Relaxed surfaces of Hf2BN (Cmcm)

Miller indices refer to the conventional cell with roughly a = 3.3 Å, b = 18.7 Å, c = 3.2 Å. A slab's termination, or an adsorbate's site, needn't be the most stable one. Unless it was free, the lattice is the bulk crystal's, which may come from another functional.

A (010) slab with N added as an adsorbate (8 B, 16 Hf and 9 N atoms), relaxed in RPBE with the first 16 atoms held:
33
Lattice="0 6.7305 0 -6.4109 -3.3653 0 0 0 22.1696" pbc="T T F"
N -4.007 0 6.154
N -0.801 0 6.154
N -4.007 3.365 6.154
N -0.801 3.365 6.154
Hf -5.61 -1.683 6.351
Hf -5.61 1.683 6.351
Hf -2.404 1.683 6.351
Hf -2.404 5.048 6.351
N -5.61 -1.683 8.489
Hf -4.007 0 8.451
Hf -0.801 0 8.451
N -5.61 1.683 8.489
N -2.404 1.683 8.489
Hf -4.007 3.365 8.451
Hf -0.801 3.365 8.451
N -2.404 5.048 8.489
Hf -5.609 -1.715 10.704
Hf -5.61 1.715 10.704
Hf -2.404 1.683 10.709
Hf -2.404 5.048 10.709
B -3.987 0 11.588
B -0.821 3.365 11.588
B -0.806 0 11.687
B -4.002 3.365 11.688
B -5.609 0 12.424
B -2.401 0 12.53
B -2.407 3.365 12.53
B -5.61 3.365 12.58
Hf -4.052 -1.615 13.41
Hf -4.052 1.614 13.41
Hf -0.757 1.751 13.409
Hf -0.757 4.98 13.409
N -5.61 0 14.018

A (010) slab with OH added as an adsorbate (8 B, 1 H, 16 Hf, 8 N and 1 O atoms), relaxed in RPBE with the first 16 atoms held:
34
Lattice="0 6.7305 0 -6.4109 -3.3653 0 0 0 22.1696" pbc="T T F"
N -4.007 0 6.154
N -0.801 0 6.154
N -4.007 3.365 6.154
N -0.801 3.365 6.154
Hf -5.61 -1.683 6.351
Hf -5.61 1.683 6.351
Hf -2.404 1.683 6.351
Hf -2.404 5.048 6.351
N -5.61 -1.683 8.489
Hf -4.007 0 8.451
Hf -0.801 0 8.451
N -5.61 1.683 8.489
N -2.404 1.683 8.489
Hf -4.007 3.365 8.451
Hf -0.801 3.365 8.451
N -2.404 5.048 8.489
Hf -5.61 -1.684 10.705
Hf -5.61 1.684 10.694
Hf -2.402 1.683 10.713
Hf -2.406 5.048 10.713
B -4.006 -0.009 11.621
B -0.806 0.011 11.629
B -4.002 3.377 11.629
B -0.803 3.356 11.621
B -5.61 0.014 12.48
B -2.409 -0.002 12.545
B -5.61 3.35 12.493
B -2.4 3.364 12.545
Hf -4.02 1.679 13.357
Hf -0.788 5.044 13.357
Hf -4.08 -1.683 13.452
Hf -0.728 1.682 13.452
O -5.61 -1.761 15.087
H -5.61 -1.005 15.699

A (010) slab with OH added as an adsorbate (8 B, 1 H, 16 Hf, 8 N and 1 O atoms), relaxed in RPBE with the first 16 atoms held:
34
Lattice="0 6.7305 0 -6.4109 -3.3653 0 0 0 22.1696" pbc="T T F"
N -4.007 0 6.154
N -0.801 0 6.154
N -4.007 3.365 6.154
N -0.801 3.365 6.154
Hf -5.61 -1.683 6.351
Hf -5.61 1.683 6.351
Hf -2.404 1.683 6.351
Hf -2.404 5.048 6.351
N -5.61 -1.683 8.489
Hf -4.007 0 8.451
Hf -0.801 0 8.451
N -5.61 1.683 8.489
N -2.404 1.683 8.489
Hf -4.007 3.365 8.451
Hf -0.801 3.365 8.451
N -2.404 5.048 8.489
Hf -5.613 -1.683 10.707
Hf -5.599 1.683 10.696
Hf -2.414 1.683 10.695
Hf -2.4 5.048 10.708
B -4.007 -0.011 11.624
B -0.801 0 11.627
B -4.007 3.377 11.624
B -0.801 3.365 11.627
B -5.609 -0.002 12.527
B -2.404 -0.002 12.526
B -5.609 3.367 12.527
B -2.404 3.367 12.526
Hf -4.007 1.683 13.351
Hf -0.816 1.683 13.363
Hf -0.786 5.048 13.363
Hf -4.007 -1.683 13.506
O -4.018 -1.683 15.484
H -4.025 -1.683 16.445

A (111) slab (10 B, 20 Hf and 10 N atoms), relaxed in r2SCAN:
40
Lattice="4.608 0 0 -1.2069 9.3294 0 0 0 25.1618" pbc="T T F"
B 4.171 0.293 7.585
Hf 1.846 1.003 7.57
N 1.929 3.146 7.854
Hf -0.38 3.14 8.054
N -0.357 5.34 8.06
Hf 1.922 5.254 8.3
Hf -0.466 7.531 8.371
B 1.859 8.448 8.465
B 0.761 9.198 9.765
Hf 4.285 0.689 9.911
Hf 1.986 2.835 10.181
N -0.32 2.886 10.213
Hf -0.319 5.094 10.417
N 1.991 5.019 10.462
Hf 1.988 7.255 10.651
B -0.327 8.072 10.782
B 3.176 8.875 12.076
Hf 2.08 0.399 12.192
Hf -0.221 2.599 12.458
N 2.085 2.583 12.468
Hf 2.087 4.744 12.704
N -0.219 4.759 12.694
Hf -0.213 6.943 12.97
B 2.092 7.797 13.086
B 0.986 8.6 14.38
Hf 4.486 0.087 14.511
Hf 2.185 2.249 14.745
N -0.125 2.323 14.7
N 2.186 4.456 14.949
Hf -0.12 4.507 14.981
Hf 2.189 6.653 15.251
B -0.101 7.474 15.396
B 3.409 8.224 16.697
Hf 1.126 9.141 16.791
Hf -0.056 2.089 16.862
N 2.223 2.002 17.101
Hf 2.246 4.202 17.107
N -0.062 4.196 17.308
Hf 0.02 6.34 17.592
B 2.304 7.05 17.577

A (010) slab (4 B, 8 Hf and 4 N atoms), relaxed in r2SCAN with the first 8 atoms held:
16
Lattice="3.1797 0 0 0 3.3351 0 0 0 31.3195" pbc="T T F"
Hf 0.795 1.668 11.89
B 2.385 0 12.758
B 0.795 0 13.693
Hf 2.385 1.668 14.561
Hf 0.795 0 16.776
N 2.385 1.668 16.758
Hf 2.385 1.668 18.933
N 0.795 0 18.951
N 2.385 0 7.481
Hf 0.795 1.668 7.595
N 0.795 1.668 9.623
Hf 2.385 0 9.813
Hf 0.795 0 21.161
B 2.385 1.668 22.086
B 0.795 1.668 22.963
Hf 2.385 0 23.82

A (130) slab (8 B, 16 Hf and 8 N atoms), relaxed in r2SCAN:
32
Lattice="3.1797 0 0 0 10.5233 0 0 0 26.2954" pbc="T T F"
Hf 2.385 9.831 7.799
Hf 0.795 2.012 7.986
B 2.385 3.797 8.325
B 0.795 4.39 8.418
N 2.385 8.032 8.784
N 0.795 0.029 9.091
Hf 2.385 6.003 9.364
Hf 0.795 8.623 10.148
Hf 2.385 0.804 10.502
Hf 0.795 3.585 10.743
B 0.795 6.086 11.314
N 2.385 9.442 11.602
B 2.385 5.209 11.722
N 0.795 1.636 11.914
Hf 2.385 7.508 12.638
Hf 0.795 10.249 13.014
Hf 2.385 2.435 13.281
Hf 0.795 5.176 13.657
N 2.385 0.525 14.382
B 0.795 7.475 14.573
N 0.795 3.242 14.693
B 2.385 6.599 14.981
Hf 2.385 9.099 15.553
Hf 0.795 1.357 15.794
Hf 2.385 4.061 16.147
Hf 0.795 6.681 16.932
N 2.385 2.132 17.205
N 0.795 4.652 17.511
B 2.385 8.294 17.878
B 0.795 8.887 17.97
Hf 2.385 0.148 18.31
Hf 0.795 2.853 18.496

A (131) slab (10 B, 20 Hf and 10 N atoms), relaxed in r2SCAN with the first 16 atoms held:
40
Lattice="4.608 0 0 0.9871 9.8808 0 0 0 25.4625" pbc="T T F"
N 2.085 0.697 10.727
Hf 4.389 0.713 10.733
Hf 2.085 2.735 11.487
N 4.389 2.752 11.493
B 3.182 6.901 11.813
Hf 0.878 7.715 12.116
Hf 4.389 4.81 12.261
B 2.085 5.624 12.564
Hf 3.182 9.79 12.89
N 5.486 9.774 12.884
N 2.195 1.948 13.65
Hf 4.499 1.931 13.644
B 0.988 6.097 13.969
Hf 3.292 6.911 14.273
Hf 2.195 4.006 14.417
B 4.499 4.82 14.721
B 2.943 8.731 7.644
Hf 5.228 9.389 7.777
Hf 4.128 6.598 7.921
B 1.854 7.402 8.253
N 4.319 1.522 8.526
Hf 2.005 1.45 8.704
N 2.017 3.501 9.354
Hf 4.31 3.497 9.375
B 5.369 7.762 9.65
Hf 2.002 5.614 9.94
Hf 3.081 8.535 9.996
B 4.285 6.425 10.362
Hf 0.965 8.956 15.027
N 3.265 9.041 15.012
Hf 2.287 1.212 15.897
N 4.587 1.177 15.857
B 3.405 5.302 16.17
Hf 1.116 6.096 16.431
Hf 4.629 3.275 16.582
B 2.308 3.956 16.767
Hf 3.328 8.192 16.987
N 1.009 8.14 17.215
Hf 4.625 0.225 17.796
N 2.291 0.194 17.898

A (241) slab (16 B, 32 Hf and 16 N atoms), relaxed in r2SCAN:
64
Lattice="7.1808 0 0 2.0414 9.7179 0 0 0 26.2078" pbc="T T F"
Hf 7.319 9.59 7.619
Hf 3.222 2.198 7.78
B 2.159 8.502 8.062
N 5.325 1.935 8.236
N 3.279 4.201 8.273
B 8.029 7.487 8.449
Hf 2.93 6.288 8.733
Hf 4.367 9.062 8.767
Hf 7.381 1.676 9.06
Hf 5.257 3.962 9.088
B 6.512 7.91 9.114
N 2.419 1.485 9.617
N 7.417 3.757 9.63
B 5.138 6.853 9.665
Hf 7.395 5.865 10.143
Hf 2.364 3.626 10.285
Hf 4.583 1.257 10.358
Hf 8.79 8.666 10.39
B 3.779 7.537 10.701
N 6.786 1.045 11.087
N 4.6 3.334 11.05
B 2.382 6.403 11.133
Hf 1.791 0.834 11.663
Hf 4.58 5.446 11.666
Hf 5.97 8.157 11.666
Hf 6.789 3.133 11.762
B 8.148 7.088 12.148
N 3.932 0.54 12.413
N 1.768 2.877 12.41
B 6.753 5.971 12.591
Hf 6.116 0.356 13.116
Hf 3.953 2.629 13.091
Hf 1.779 4.967 13.083
Hf 3.15 7.736 13.125
B 5.357 6.732 13.617
N 1.12 0.108 13.798
N 6.136 2.445 13.795
B 3.962 5.615 14.06
Hf 5.321 9.57 14.446
Hf 1.096 2.151 14.544
Hf 6.139 4.546 14.542
Hf 7.53 7.257 14.542
N 3.283 1.94 15.121
B 2.547 6.3 15.075
N 7.51 9.369 15.158
B 1.15 5.166 15.507
Hf 5.486 1.728 15.85
Hf 3.32 4.036 15.818
Hf 2.566 9.077 15.922
Hf 4.715 6.838 16.065
B 6.972 5.85 16.543
N 0.469 1.5 16.591
N 4.693 8.946 16.578
Hf 2.687 1.309 17.148
B 5.598 4.793 17.094
Hf 6.853 8.741 17.12
Hf 7.743 3.641 17.441
Hf 1.999 6.415 17.475
B 4.081 5.215 17.759
N 8.831 8.502 17.935
N 4.743 1.05 17.972
B 2.77 4.201 18.146
Hf 6.846 0.787 18.428
Hf 4.791 3.113 18.589

A (151) slab (12 B, 24 Hf and 12 N atoms), relaxed in r2SCAN:
48
Lattice="4.608 0 0 -1.4268 10.9002 0 0 0 25.9308" pbc="T T F"
N 4.15 2.831 7.587
Hf 1.842 2.762 7.68
Hf -0.71 7.759 7.872
B 2.713 9.877 8.003
Hf 0.377 10.489 8.273
B 1.627 8.492 8.359
N 1.816 4.481 8.735
Hf -0.485 4.548 8.779
N 1.882 1.502 9.413
Hf 4.178 1.464 9.367
Hf 1.782 6.47 9.677
B 0.53 8.605 9.786
B -0.553 7.169 10.224
Hf 2.847 9.333 10.29
N -0.422 3.325 10.592
Hf 1.882 3.358 10.672
Hf 1.965 0.308 11.383
N 4.27 0.29 11.438
B 2.948 7.324 11.715
Hf -0.432 5.222 11.796
B 1.866 5.921 12.201
Hf 0.653 8.078 12.194
Hf 4.276 2.142 12.542
N 1.984 2.107 12.606
N 0.65 9.976 13.325
Hf 2.966 9.941 13.389
Hf 1.981 4.004 13.737
B 0.767 6.162 13.73
Hf 3.066 6.861 14.135
B -0.314 4.759 14.216
Hf 2.096 0.875 14.548
N 4.399 0.892 14.493
Hf 0.751 8.725 15.258
N 3.056 8.758 15.339
Hf -0.213 2.749 15.641
B 3.187 4.914 15.707
B 2.104 3.478 16.145
Hf 0.852 5.612 16.253
N 0.752 10.581 16.518
Hf 3.064 10.618 16.563
Hf 3.118 7.534 17.152
N 0.818 7.602 17.196
B 1.007 3.59 17.571
Hf 2.256 1.593 17.657
B -0.08 2.205 17.928
Hf 3.344 4.324 18.059
Hf 0.792 9.32 18.251
N 3.091 9.252 18.344

A (0 16 1) slab (20 B, 40 Hf and 20 N atoms), relaxed in r2SCAN with the first 34 atoms held:
80
Lattice="3.3351 0 0 1.6676 27.0698 0 0 0 27.6002" pbc="T T F"
Hf 3.335 3.635 11.608
N 1.668 23.978 11.719
Hf 1.668 17.258 11.85
B 1.668 5.426 11.881
B 1.668 7.239 12.215
Hf 3.335 22.478 12.246
N 3.335 15.758 12.377
Hf 3.335 9.031 12.488
Hf 3.335 0.647 12.696
N 1.668 20.99 12.807
Hf 1.668 14.27 12.937
B 1.668 2.438 12.968
B 1.668 4.252 13.303
Hf 3.335 19.49 13.334
N 3.335 12.77 13.465
Hf 3.335 6.043 13.575
Hf 1.668 24.729 13.783
N 1.668 18.002 13.894
Hf 1.668 11.282 14.025
B 3.335 26.52 14.056
B 1.668 1.264 14.39
Hf 3.335 16.502 14.421
N 3.335 9.782 14.552
Hf 3.335 3.055 14.663
Hf 1.668 21.741 14.871
N 1.668 15.014 14.982
Hf 1.668 8.294 15.112
B 3.335 23.532 15.143
Hf 3.335 13.514 15.509
B 3.335 25.345 15.478
N 3.335 6.794 15.64
Hf 3.335 0.067 15.75
Hf 1.668 18.753 15.958
N 1.668 12.026 16.069
Hf 3.335 1.997 7.797
N 1.668 0.592 8.09
Hf 3.335 12.585 8.391
B 1.668 14.14 8.743
Hf 1.668 26.206 8.72
N 3.335 24.672 9.126
Hf 3.335 9.582 9.466
N 3.335 2.716 9.639
B 1.668 11.349 9.76
Hf 1.668 23.262 9.758
B 1.668 13.114 10.128
N 3.335 21.712 10.135
Hf 3.335 14.98 10.223
Hf 1.668 1.403 10.277
Hf 3.335 6.629 10.559
N 1.668 26.888 10.644
B 1.668 8.387 10.82
Hf 1.668 20.255 10.832
B 1.668 10.16 11.093
N 3.335 18.745 11.232
Hf 3.335 25.465 11.309
Hf 3.335 11.946 11.434
Hf 1.668 5.3 16.049
B 3.335 20.567 16.266
Hf 3.335 10.451 16.622
B 3.335 22.363 16.552
N 3.335 3.877 16.714
Hf 1.668 24.134 16.796
Hf 1.668 15.839 17.01
Hf 1.668 2.294 17.081
N 1.668 9.007 17.219
B 3.335 17.626 17.358
Hf 3.335 7.485 17.609
B 3.335 19.399 17.639
N 3.335 0.979 17.717
Hf 1.668 21.169 17.897
N 1.668 6.074 18.235
Hf 1.668 12.793 18.204
B 3.335 14.659 18.303
Hf 3.335 4.549 18.642
B 3.335 16.428 18.686
Hf 1.668 18.198 18.985
N 1.668 3.093 19.269
Hf 3.335 1.689 19.561
B 3.335 13.63 19.688
Hf 1.668 15.181 20.048

A (021) slab (8 B, 16 Hf and 8 N atoms), relaxed in r2SCAN:
32
Lattice="3.3351 0 0 1.6676 9.7889 0 0 0 26.2263" pbc="T T F"
Hf 1.667 1.679 7.63
B 3.336 7.167 7.855
Hf 1.668 8.794 8.096
N 1.668 3.598 8.374
Hf 1.668 5.739 8.729
N 3.335 1.142 8.988
B 3.335 7.496 9.543
Hf 3.335 3.192 9.725
Hf 1.668 0.543 10.456
B 3.335 5.97 10.634
N 1.668 2.586 11.249
Hf 1.667 7.695 11.277
Hf 1.668 4.675 11.935
N 3.335 0.004 11.994
B 3.335 6.369 12.513
Hf 3.336 2.055 12.752
Hf 3.335 9.26 13.474
B 3.335 4.946 13.713
N 1.668 1.522 14.232
Hf 1.667 6.64 14.291
Hf 1.668 3.62 14.949
N 1.667 8.729 14.978
B 3.335 5.345 15.593
Hf 3.335 0.983 15.77
Hf 3.335 8.123 16.501
B 3.335 3.819 16.684
N 1.667 0.384 17.239
Hf 1.667 5.576 17.498
N 1.667 7.717 17.852
Hf 1.667 2.521 18.131
B 3.335 4.148 18.372
Hf 1.668 9.636 18.596

A (112) slab (16 B, 32 Hf and 16 N atoms), relaxed in r2SCAN:
64
Lattice="7.3894 0 0 -1.5053 9.2859 0 0 0 26.2402" pbc="T T F"
Hf -1.11 7.98 7.528
N 6.335 5.831 7.74
Hf 6.37 3.759 7.999
B 6.386 0.506 8.117
B 0.959 8.679 8.28
N 1.051 3.671 8.438
Hf 0.971 5.922 8.588
Hf 1.097 1.423 8.699
Hf 3.226 8.151 8.794
N 3.158 5.963 9.085
Hf 3.062 3.832 9.348
B 3.196 0.518 9.519
B 5.438 8.939 9.612
Hf 5.299 6.04 9.737
N 5.333 3.812 9.874
Hf 5.383 1.569 10.048
Hf 0.171 8.192 10.458
N 0.179 6.03 10.599
Hf 0.195 3.849 10.688
B 0.204 0.786 10.929
B 2.414 9.069 11.005
Hf 2.409 6.133 11.295
N 2.395 3.925 11.428
Hf 2.403 1.685 11.532
Hf 4.584 8.337 11.81
Hf 4.601 3.982 12.05
N 4.572 6.149 11.974
B 4.584 0.901 12.347
B -0.617 9.274 12.456
Hf -0.624 6.183 12.717
N -0.629 4.02 12.829
Hf 6.763 1.83 12.985
Hf 1.583 8.454 13.255
N 1.586 6.264 13.411
Hf 1.581 4.101 13.523
B 1.574 1.01 13.784
B 5.267 0.097 13.893
Hf 3.746 6.302 14.19
N 3.774 4.135 14.266
Hf 3.763 1.947 14.43
Hf 5.944 8.599 14.709
N 5.951 6.359 14.813
Hf 5.937 4.151 14.946
B 5.932 1.215 15.235
B 2.258 0.212 15.311
N 0.778 4.254 15.641
Hf 0.762 6.435 15.552
Hf 0.786 2.092 15.782
Hf 2.963 8.715 16.192
N 3.014 6.472 16.366
Hf 3.048 4.244 16.503
B 2.908 1.345 16.628
B 6.655 0.48 16.722
Hf 5.284 6.452 16.893
N 5.188 4.321 17.155
Hf 5.12 2.133 17.446
Hf -0.14 8.861 17.541
Hf -0.014 4.362 17.652
N -0.094 6.613 17.803
B -0.002 1.605 17.96
B 3.466 0.493 18.123
Hf 1.976 6.525 18.242
N 2.011 4.453 18.5
Hf 2.067 2.304 18.712

A (132) slab (16 B, 32 Hf and 16 N atoms), relaxed in r2SCAN:
64
Lattice="7.3894 0 0 2.8735 9.5051 0 0 0 25.9724" pbc="T T F"
Hf 6.827 6.931 7.712
Hf 8.99 9.327 7.703
B 4.746 1.624 8.127
N 6.908 4.895 8.087
N 8.951 7.157 8.158
B 0.768 0.775 8.328
Hf 6.754 2.747 8.43
Hf 3.045 0.192 8.866
Hf 8.901 5.115 8.877
Hf 3.644 7.345 8.985
B 1.538 2.035 9.365
N 3.697 5.211 9.362
N 5.902 7.485 9.548
B 5.294 1.054 9.669
Hf 3.762 3.054 9.775
Hf 5.842 5.311 10.048
Hf 8.096 7.717 10.296
Hf 7.448 0.465 10.536
B 5.946 2.419 10.754
N 8.126 5.553 10.826
B 2.271 1.476 10.954
N 2.934 7.824 11.024
Hf 8.137 3.377 11.276
Hf 2.958 5.687 11.536
Hf 5.152 7.976 11.618
Hf 4.434 0.83 11.897
B 2.942 2.757 12.145
N 5.123 5.881 12.191
B 6.639 1.835 12.397
N 7.305 8.185 12.387
Hf 5.124 3.737 12.679
Hf 7.322 6.06 12.873
Hf 9.508 8.32 13.1
Hf 1.443 1.138 13.293
B 7.317 3.04 13.575
N 2.136 6.196 13.585
B 3.625 2.119 13.828
N 4.318 8.499 13.782
Hf 2.133 4.045 14.076
Hf 4.289 6.404 14.355
Hf 6.482 8.693 14.437
Hf 5.82 1.498 14.697
N 6.506 6.557 14.948
B 4.296 3.399 15.018
N 8.704 8.828 15.146
B 8.011 2.456 15.219
Hf 6.508 4.41 15.436
Hf 8.734 6.664 15.677
Hf 3.599 9.069 15.924
Hf 2.805 1.822 16.198
B 1.273 3.821 16.304
N 3.538 6.895 16.425
B 5.029 2.84 16.608
N 5.744 9.17 16.611
Hf 5.797 7.035 16.988
Hf 3.522 4.684 17.107
Hf 7.929 9.265 17.095
Hf 7.202 2.128 17.542
B 5.799 4.1 17.644
B 1.821 3.251 17.846
N 7.879 7.223 17.814
N 9.922 9.485 17.885
Hf 7.84 5.053 18.269
Hf 2.613 7.45 18.261

A (281) slab (18 B, 36 Hf and 18 N atoms), relaxed in r2SCAN:
72
Lattice="7.1808 0 0 0.4924 10.9822 0 0 0 26.7428" pbc="T T F"
Hf 5.377 10.165 7.781
Hf 4.398 7.2 8.168
N 7.359 9.886 8.294
B 5.228 4.987 8.548
B 6.516 6.155 8.517
Hf 7.322 3.883 8.565
N 4.756 0.895 8.809
Hf 2.22 9.436 8.825
B 3.735 5.266 9.399
Hf 1.593 6.383 9.36
N 4.506 9.022 9.378
Hf 6.831 0.682 9.525
Hf 4.569 2.908 9.62
B 2.328 4.131 9.659
N 1.806 0.196 10.011
Hf 6.649 8.556 10.014
N 1.632 8.237 10.61
Hf 4.432 10.883 10.598
Hf 5.952 5.565 10.734
B 6.742 3.188 10.83
B 0.956 4.457 10.779
Hf 1.786 2.148 11.018
Hf 3.807 7.857 11.209
N 6.661 10.437 11.214
Hf 3.169 4.773 11.848
N 5.978 7.423 11.897
Hf 1.627 10.06 11.856
B 5.323 3.563 11.953
B 3.936 2.381 12.093
Hf 6.146 1.319 12.414
N 3.811 9.651 12.444
Hf 0.997 7.029 12.454
Hf 5.997 9.253 13.031
Hf 0.335 3.955 13.109
N 3.167 6.626 13.056
B 2.524 2.846 13.292
B 1.138 1.643 13.451
Hf 3.327 0.533 13.634
Hf 5.338 6.218 13.712
N 0.987 8.844 13.687
Hf 4.697 3.17 14.329
N 0.344 5.82 14.299
Hf 3.158 8.442 14.288
B 6.907 2.108 14.65
B 5.521 0.925 14.79
N 5.358 8.048 14.846
Hf 2.528 5.411 14.887
Hf 0.985 10.697 14.895
N 4.674 5.034 15.529
Hf 0.347 7.614 15.534
Hf 1.876 2.341 15.725
B 4.101 1.3 15.913
B 2.706 0.032 15.963
Hf 5.383 9.906 16.009
Hf 6.903 4.588 16.145
N 2.523 7.233 16.133
N 1.856 4.293 16.732
Hf 4.686 6.915 16.729
B 1.335 0.357 17.084
Hf 6.274 1.58 17.122
Hf 4.012 3.806 17.218
B 7.601 10.204 17.344
N 6.829 6.449 17.365
Hf 2.562 9.088 17.383
N 6.087 3.593 17.934
Hf 1.935 6.034 17.918
Hf 3.521 0.605 18.178
B 4.819 9.315 18.225
B 6.107 10.484 18.195
N 3.976 5.585 18.449
Hf 6.938 8.27 18.575
Hf 5.958 5.306 18.962

A (0 16 1) slab (20 B, 40 Hf and 20 N atoms), relaxed in r2SCAN with the first 35 atoms held:
80
Lattice="3.3351 0 0 1.6676 27.0698 0 0 0 28.1604" pbc="T T F"
Hf 1.668 22.299 11.719
N 1.668 15.579 11.85
Hf 1.668 8.852 11.961
Hf 1.668 0.469 12.169
N 3.335 20.811 12.279
B 3.335 2.26 12.441
Hf 3.335 14.091 12.41
B 3.335 4.073 12.776
Hf 1.668 19.311 12.807
N 1.668 12.591 12.937
Hf 1.668 5.864 13.048
Hf 3.335 24.55 13.256
N 3.335 17.823 13.367
Hf 3.335 11.103 13.498
B 1.668 26.341 13.529
B 3.335 1.085 13.863
Hf 1.668 16.323 13.894
N 1.668 9.603 14.025
Hf 1.668 2.876 14.136
Hf 3.335 21.562 14.344
N 3.335 14.835 14.454
Hf 3.335 8.115 14.585
B 1.668 23.354 14.616
Hf 1.668 13.335 14.982
B 1.668 25.167 14.95
N 1.668 6.615 15.112
Hf 3.335 26.958 15.223
Hf 3.335 18.575 15.431
N 3.335 11.847 15.542
Hf 3.335 5.128 15.673
B 1.668 20.366 15.704
B 1.668 22.179 16.038
Hf 1.668 10.347 16.069
N 1.668 3.628 16.2
Hf 3.335 23.97 16.31
N 3.335 0.115 7.73
Hf 3.335 25.989 8.088
N 1.668 24.378 8.582
Hf 1.668 9.457 8.926
Hf 3.335 22.999 9.194
B 3.335 11.015 9.269
Hf 3.335 1.086 9.513
N 1.668 21.484 9.613
Hf 1.668 6.452 10.031
N 3.335 26.704 10.033
B 3.335 8.216 10.31
Hf 3.335 20.051 10.312
B 3.335 9.984 10.647
N 1.668 18.521 10.691
Hf 1.668 11.843 10.766
Hf 1.668 25.275 10.762
Hf 1.668 3.475 11.055
N 3.335 23.732 11.114
B 3.335 5.271 11.384
Hf 3.335 17.093 11.395
B 3.335 7.042 11.673
Hf 3.335 15.647 16.512
Hf 3.335 2.117 16.612
N 3.335 8.853 16.658
B 1.668 17.435 16.852
B 1.668 19.214 17.114
Hf 1.668 7.302 17.178
N 1.668 0.698 17.356
Hf 3.335 20.985 17.358
Hf 3.335 12.693 17.566
N 3.335 5.866 17.767
B 1.668 14.486 17.904
Hf 1.668 26.321 17.88
Hf 1.668 4.363 18.156
B 1.668 16.257 18.202
Hf 3.335 18.031 18.472
N 3.335 2.993 18.786
Hf 3.335 9.645 18.779
B 1.668 11.517 18.863
B 1.668 13.289 19.236
Hf 1.668 1.412 19.302
Hf 3.335 15.057 19.537
N 3.335 0.209 19.66
B 1.668 10.495 20.253
Hf 3.335 12.048 20.605

A (171) slab (12 B, 24 Hf and 12 N atoms), relaxed in r2SCAN with the first 20 atoms held:
48
Lattice="4.608 0 0 0.7673 12.2716 0 0 0 25.7117" pbc="T T F"
Hf 3.182 8.807 10.972
N 0.988 5.64 11.267
Hf 3.292 5.626 11.255
B 1.975 10.923 11.288
B 0.878 9.463 11.543
N 1.098 2.475 11.564
Hf 3.402 2.488 11.575
Hf 4.279 11.578 11.858
Hf 0.988 7.297 12.709
Hf 1.098 4.116 12.991
N 3.402 4.129 13.003
B 4.389 9.412 13.024
Hf 1.208 0.977 13.311
N 3.512 0.964 13.3
B 3.292 7.952 13.279
Hf 2.085 10.068 13.594
Hf 3.402 5.786 14.445
N 1.208 2.618 14.739
Hf 3.512 2.605 14.728
B 2.195 7.902 14.76
Hf 2.884 11.894 7.617
B 0.939 1.693 7.963
B 4.446 0.267 8.112
N 0.977 5.597 8.181
Hf 3.257 5.534 8.252
Hf 3.217 2.279 8.351
Hf 0.76 10.406 9.225
B 3.37 0.216 9.592
Hf 0.945 7.103 9.63
N 3.255 7.077 9.571
Hf 0.993 3.983 9.737
N 3.304 3.986 9.764
B 3.051 11.038 9.829
Hf 1.067 0.844 10.173
Hf 4.371 11.642 14.909
B 1.112 6.419 15.01
N 2.06 11.77 15.027
Hf 4.469 8.525 15.458
Hf 1.27 4.302 16.196
Hf 1.289 1.067 16.407
N 3.585 1.068 16.415
B 4.638 6.308 16.454
B 3.538 4.894 16.602
Hf 2.115 10.252 16.663
N 4.421 10.326 16.756
Hf 2.35 6.961 17.038
Hf 4.39 11.949 17.925
N 2.082 11.934 18.059

A (150) slab (10 B, 20 Hf and 10 N atoms), relaxed in r2SCAN with the first 15 atoms held:
40
Lattice="3.1797 0 0 0 12.4592 0 0 0 27.8389" pbc="T T F"
N 2.385 9.321 11.677
Hf 0.795 3.471 12.457
B 0.795 5.927 12.489
Hf 2.385 0.71 12.699
Hf 0.795 10.45 12.904
B 2.385 5.233 13.114
Hf 2.385 7.688 13.147
N 0.795 1.839 13.927
N 2.385 11.553 14.155
Hf 0.795 5.703 14.935
B 0.795 8.159 14.967
Hf 2.385 2.942 15.177
Hf 0.795 0.222 15.382
B 2.385 7.465 15.593
Hf 2.385 9.92 15.625
B 0.795 1.501 7.481
B 2.385 0.887 7.595
Hf 0.795 11.498 7.554
Hf 2.385 8.757 7.963
Hf 2.385 3.181 8.157
N 0.795 9.814 9.037
N 2.385 7.23 9.367
Hf 0.795 1.169 9.926
B 0.795 3.636 10.01
Hf 2.385 10.895 10.228
Hf 0.795 8.177 10.49
B 2.385 2.928 10.59
Hf 2.385 5.437 10.561
N 0.795 12.053 11.467
N 0.795 3.97 16.381
N 2.385 1.296 16.638
Hf 2.385 5.198 17.472
Hf 0.795 7.882 17.543
Hf 0.795 2.442 17.897
B 0.795 10.267 17.924
B 2.385 9.658 18.044
Hf 2.385 12.064 18.038
N 0.795 6.094 18.71
N 2.385 3.516 19.041
Hf 0.795 4.637 20.037
